Relaxed crystal structures

TiFeSi (P-62m), relaxed in PBE:
{"group": "P-62m", "cell": {"a": 6.364, "c": 3.365}, "sites": [["Ti", "3f", 0.4098, 0, 0], ["Fe", "3g", 0.749, 0, 0.5], ["Si", "1a", 0, 0, 0], ["Si", "2d", "1/3", "2/3", 0.5]]}

TiFeSi (P-62m), no spin, relaxed in PBE:
{"group": "P-62m", "cell": {"a": 6.212, "c": 3.501}, "sites": [["Ti", "3f", 0.4192, 0, 0], ["Fe", "3g", 0.7557, 0, 0.5], ["Si", "1a", 0, 0, 0], ["Si", "2d", "1/3", "2/3", 0.5]]}

Ti3FeBe3Si2 (P-62m), relaxed in PBE:
{"group": "P-62m", "cell": {"a": 5.832, "c": 3.812}, "sites": [["Ti", "3f", 0.4098, 0, 0], ["Be", "3g", 0.7758, 0, 0.5], ["Fe", "1a", 0, 0, 0], ["Si", "2d", "1/3", "2/3", 0.5]]}

Ti3Fe3Si2B (P-62m), relaxed in PBE:
{"group": "P-62m", "cell": {"a": 6.25, "c": 3.21}, "sites": [["Ti", "3f", 0.3858, 0, 0], ["Fe", "3g", 0.7673, 0, 0.5], ["B", "1a", 0, 0, 0], ["Si", "2d", "1/3", "2/3", 0.5]]}

V3Fe3BeB2 (P-62m), relaxed in PBE:
{"group": "P-62m", "cell": {"a": 5.804, "c": 3.005}, "sites": [["V", "3f", 0.419, 0, 0], ["Fe", "3g", 0.7431, 0, 0.5], ["Be", "1a", 0, 0, 0], ["B", "2d", "1/3", "2/3", 0.5]]}

V3Fe3B2C (P-62m), relaxed in PBE:
{"group": "P-62m", "cell": {"a": 5.724, "c": 2.974}, "sites": [["V", "3f", 0.4095, 0, 0], ["Fe", "3g", 0.7565, 0, 0.5], ["C", "1a", 0, 0, 0], ["B", "2d", "1/3", "2/3", 0.5]]}

TiFeB (P-62m), relaxed in PBE:
{"group": "P-62m", "cell": {"a": 5.988, "c": 2.963}, "sites": [["Ti", "3f", 0.4092, 0, 0], ["Fe", "3g", 0.7528, 0, 0.5], ["B", "1a", 0, 0, 0], ["B", "2d", "1/3", "2/3", 0.5]]}

VFeB (P-62m), no spin, relaxed in PBE:
{"group": "P-62m", "cell": {"a": 5.739, "c": 2.989}, "sites": [["V", "3f", 0.4124, 0, 0], ["Fe", "3g", 0.7533, 0, 0.5], ["B", "1a", 0, 0, 0], ["B", "2d", "1/3", "2/3", 0.5]]}

ScFeC (P-62m), relaxed in PBE:
{"group": "P-62m", "cell": {"a": 6.014, "c": 3.088}, "sites": [["Sc", "3f", 0.4096, 0, 0], ["Fe", "3g", 0.7652, 0, 0.5], ["C", "1a", 0, 0, 0], ["C", "2d", "1/3", "2/3", 0.5]]}
